Relaxed point defects in InAgSiS4 (I-4)

Each is one defect in a periodic cell, named by the atoms that it adds and removes. Nearby atoms may have rearranged, and its site needn't be the most stable one. Unless it was free, the lattice is the bulk crystal's, which may come from another functional.

Al in place of one Si atom (Ag8AlIn8S32Si7, charge +1), relaxed in r2SCAN:
56
Lattice="-11.8191 0 0 0 -11.8191 0 -5.9096 -5.9096 9.7009" pbc="T T T"
In -5.915 -11.837 0.045
In -5.908 -5.89 0.043
Ag -8.829 -3.028 0.044
Ag -3.003 -2.905 0.035
S -11.051 -9.586 0.843
S -0.787 -8.121 0.867
S -10.527 -4.341 1.421
S -4.608 -4.3 1.428
S -7.2 -1.634 1.411
S -1.3 -1.587 1.396
S -4.633 -10.251 1.473
S -7.186 -7.487 1.461
Si -11.819 -2.95 2.417
Si -5.908 -8.864 2.476
Si -5.903 -2.96 2.461
Al -11.802 -8.874 2.905
S -10.46 -13.472 3.425
S -13.168 -4.238 3.45
S -4.567 -13.484 3.496
S -7.267 -10.148 3.506
S -4.545 -7.575 3.491
S -7.246 -4.246 3.502
S -13.305 -10.248 3.619
S -10.314 -7.49 3.628
In -14.771 -14.771 4.869
In -8.869 -14.767 4.854
Ag -11.741 -11.81 4.864
Ag -5.913 -11.826 4.864
Ag -11.9 -5.933 4.861
Ag -5.903 -5.915 4.862
In -8.78 -8.859 4.99
In -3.028 -8.874 4.968
S -13.431 -13.17 6.216
S -10.199 -4.57 6.187
S -7.574 -13.177 6.272
S -10.127 -10.485 6.294
S -4.293 -10.488 6.319
S -13.512 -7.253 6.295
S -7.515 -7.25 6.346
S -4.246 -4.562 6.267
Si -14.708 -11.809 7.231
Si -8.922 -5.911 7.227
Si -8.866 -11.858 7.318
Si -14.769 -5.874 7.317
S -7.602 -16.401 8.214
S -16.038 -13.124 8.226
S -13.399 -16.428 8.346
S -13.395 -10.523 8.306
S -10.233 -7.188 8.313
S -10.235 -13.117 8.355
S -7.57 -10.571 8.428
S -16.049 -7.143 8.46
In -6.078 -5.956 9.543
Ag -9.066 -14.896 9.625
Ag -14.572 -14.653 9.609
In -17.576 -11.767 9.555

Al in place of one Si atom (Ag16AlIn16S64Si15, charge -1), relaxed in r2SCAN:
112
Lattice="0 -11.8191 -9.7009 -11.8191 0 -9.7009 11.8191 0 -9.7009" pbc="T T T"
S -1.447 -10.226 -25.631
Ag -0.047 -11.78 -24.261
In -2.952 -8.93 -24.254
Ag 0.029 -5.957 -24.264
S 1.686 -10.477 -22.897
S -1.69 -7.253 -22.894
S -4.276 -10.472 -22.809
Si 2.951 -11.81 -21.841
Si 8.872 -11.818 -21.814
S -7.523 -10.551 -20.798
S -1.627 -10.544 -20.777
S 4.293 -10.533 -20.787
S -4.296 -7.195 -20.783
S 1.621 -7.186 -20.775
S -1.617 -4.632 -20.789
In -11.756 -11.813 -19.394
In 5.909 -11.811 -19.4
Ag -2.958 -8.863 -19.402
Ag 2.96 -8.865 -19.403
In -5.914 -5.918 -19.399
In 0.004 -5.904 -19.401
S -1.26 -1.633 -18.056
S -10.457 -10.309 -18.019
S -4.621 -10.215 -18.014
S 1.281 -10.205 -18.022
S 7.193 -10.175 -18.048
S -7.197 -7.554 -18.046
S -1.285 -7.52 -18.017
S 4.619 -7.514 -18.011
S -4.628 -4.293 -18.027
S 1.295 -4.306 -18.004
Si -5.907 -8.867 -16.976
Si -0.001 -8.864 -16.976
Si 5.904 -8.864 -16.975
Si -0.004 -2.96 -16.977
Si 5.907 -2.956 -16.972
S -4.559 -7.569 -15.951
S 4.556 -10.16 -15.947
S -7.234 -10.123 -15.895
S -1.343 -10.147 -15.93
S 1.341 -7.581 -15.931
S 7.23 -7.607 -15.895
S -10.374 -7.498 -15.934
S -7.255 -4.246 -15.948
S -1.352 -4.245 -15.937
S 4.568 -4.241 -15.924
S -4.567 -1.663 -15.949
S 1.309 -1.671 -15.905
Ag 5.934 -11.802 -14.562
In -2.962 -8.859 -14.551
In -8.873 -8.8 -14.555
Ag -5.943 -5.935 -14.564
Ag 0 -5.905 -14.555
In 2.946 -2.953 -14.552
In -2.959 -2.949 -14.555
Ag -5.91 -11.817 -14.55
In 2.958 -8.871 -14.55
Ag 5.907 -5.916 -14.545
S -4.234 -10.48 -13.163
S 1.676 -10.49 -13.175
S -1.681 -7.24 -13.177
S 4.23 -7.249 -13.163
S -10.136 -4.568 -13.153
S -4.26 -4.571 -13.202
S 1.668 -4.569 -13.165
S 7.577 -4.564 -13.163
S -7.567 -1.341 -13.202
S -1.69 -1.347 -13.151
S 4.239 -1.345 -13.167
S -7.549 -7.259 -13.107
Si -8.845 -5.902 -12.112
Si -2.967 -5.889 -12.14
Si 2.942 -5.912 -12.113
Si 8.864 -5.919 -12.137
Si -8.858 -0.023 -12.139
Si -2.98 -0.011 -12.111
S -1.61 -10.554 -11.059
S -4.298 -7.181 -11.094
S 1.605 -7.175 -11.056
S -1.611 -4.591 -11.143
S 4.298 -4.625 -11.086
S -10.214 -1.318 -11.138
S 1.614 -1.277 -11.087
S 7.516 -1.284 -11.085
S -7.524 -4.612 -11.05
S -4.3 -1.3 -11.048
Ag 2.903 -8.902 -9.703
Ag -2.902 -8.832 -9.697
In -5.901 -5.911 -9.694
In -0.068 -5.913 -9.695
Ag -2.935 -2.979 -9.699
Ag 2.953 -2.952 -9.714
Ag 8.864 -2.956 -9.713
Ag -8.883 -2.932 -9.7
In -5.922 -0.001 -9.692
In -0.007 -0.005 -9.701
S 1.257 -4.274 -8.358
S -1.366 -7.416 -8.314
S -4.62 -4.296 -8.305
S -7.206 -1.611 -8.299
S -1.298 -1.601 -8.3
S 4.622 -1.612 -8.322
Al -0.001 -8.863 -7.274
Si 5.907 -2.954 -7.281
Si 0 -2.95 -7.277
S -1.314 -4.238 -6.205
S -4.572 -1.671 -6.226
S 1.35 -1.665 -6.24
In -2.95 -2.958 -4.852
In 2.952 -2.964 -4.855
Ag -0.004 -0.01 -4.857
S -1.673 -1.341 -3.466

Al in place of one Si atom (Ag16AlIn16S64Si15, atomic moments summing to 0.7 μB), relaxed in r2SCAN:
112
Lattice="0 -11.8191 -9.7009 -11.8191 0 -9.7009 11.8191 0 -9.7009" pbc="T T T"
S -1.443 -10.221 -25.623
Ag -0.038 -11.775 -24.27
In -2.957 -8.924 -24.239
S 1.683 -10.473 -22.896
S -1.68 -7.248 -22.899
S -4.281 -10.47 -22.808
Si 2.951 -11.809 -21.836
S -7.525 -10.56 -20.781
S -1.629 -10.544 -20.776
S 4.292 -10.531 -20.784
S -4.288 -7.194 -20.783
S 1.628 -7.181 -20.774
S -1.612 -4.627 -20.79
In 5.908 -11.814 -19.399
Ag -2.957 -8.863 -19.401
Ag 2.959 -8.863 -19.403
In -5.906 -5.911 -19.4
In 0.005 -5.903 -19.399
In 5.913 -5.897 -19.381
S 7.196 -10.172 -18.056
S -7.193 -7.552 -18.054
S -10.452 -10.296 -18.038
S -4.617 -10.213 -18.011
S 1.282 -10.2 -18.023
S -1.284 -7.519 -18.02
S 4.618 -7.511 -18.008
S -4.621 -4.288 -18.029
S 1.296 -4.303 -18.003
S -1.267 -1.63 -18.032
Al -11.818 -8.864 -16.974
Si -5.904 -8.866 -16.975
Si -0.001 -8.861 -16.976
Si 5.907 -8.86 -16.976
Si -0.002 -2.965 -16.968
Si 5.909 -2.953 -16.96
S 4.561 -10.158 -15.951
S -4.558 -7.566 -15.952
S -4.568 -1.661 -15.95
S -7.233 -10.122 -15.897
S -1.345 -10.141 -15.93
S 1.342 -7.582 -15.928
S 7.238 -7.602 -15.9
S -10.373 -7.503 -15.927
S -1.353 -4.251 -15.935
S -7.252 -4.242 -15.95
S 4.573 -4.243 -15.917
S 1.316 -1.679 -15.895
Ag 0.003 -11.811 -14.566
Ag 5.936 -11.799 -14.572
Ag -11.789 -5.95 -14.582
Ag -5.936 -5.927 -14.575
Ag -0.002 -5.909 -14.558
In -2.964 -2.952 -14.558
Ag -5.902 -11.804 -14.547
In -2.96 -8.853 -14.547
In 2.96 -8.872 -14.549
In -8.859 -8.8 -14.538
Ag 5.906 -5.924 -14.548
In 2.953 -2.96 -14.538
In 8.867 -2.947 -14.539
S -4.232 -10.468 -13.152
S 1.677 -10.486 -13.169
S 4.233 -7.255 -13.156
S -1.678 -7.236 -13.17
S -10.128 -4.576 -13.174
S -4.261 -4.569 -13.198
S 1.666 -4.579 -13.164
S 7.579 -4.569 -13.169
S -7.562 -1.334 -13.201
S -1.693 -1.334 -13.173
S 4.241 -1.334 -13.172
S -7.535 -7.253 -13.107
Si -2.944 -11.812 -12.109
Si -8.838 -5.9 -12.111
Si -2.962 -5.881 -12.136
Si 2.944 -5.915 -12.108
Si 8.87 -5.915 -12.136
Si -8.86 -0.024 -12.136
Si -2.982 -0.007 -12.111
S -4.295 -7.165 -11.079
S -7.521 -4.604 -11.053
S -1.605 -4.581 -11.141
S 4.295 -4.625 -11.08
S -10.214 -1.324 -11.139
S -4.299 -1.303 -11.052
S 1.614 -1.276 -11.085
S 7.524 -1.281 -11.081
S -1.604 -10.552 -11.045
S 1.604 -7.173 -11.042
Ag 2.918 -8.894 -9.715
Ag -2.918 -8.833 -9.72
In -0.063 -5.891 -9.684
Ag -2.936 -2.971 -9.7
Ag 2.949 -2.954 -9.709
Ag 8.873 -2.951 -9.711
Ag -8.882 -2.935 -9.699
In -11.758 -0.014 -9.684
In -5.914 -0.009 -9.68
In -0.005 -0.002 -9.697
S -1.365 -7.432 -8.338
S -4.616 -4.286 -8.302
S 1.267 -4.273 -8.335
S -7.205 -1.616 -8.297
S -1.297 -1.6 -8.301
S 4.62 -1.611 -8.323
Si 5.909 -2.951 -7.284
Si 0.001 -2.941 -7.269
S -1.32 -4.226 -6.2
S -4.571 -1.663 -6.219
S 1.353 -1.655 -6.237
In 2.96 -2.956 -4.857
S -1.665 -1.324 -3.469
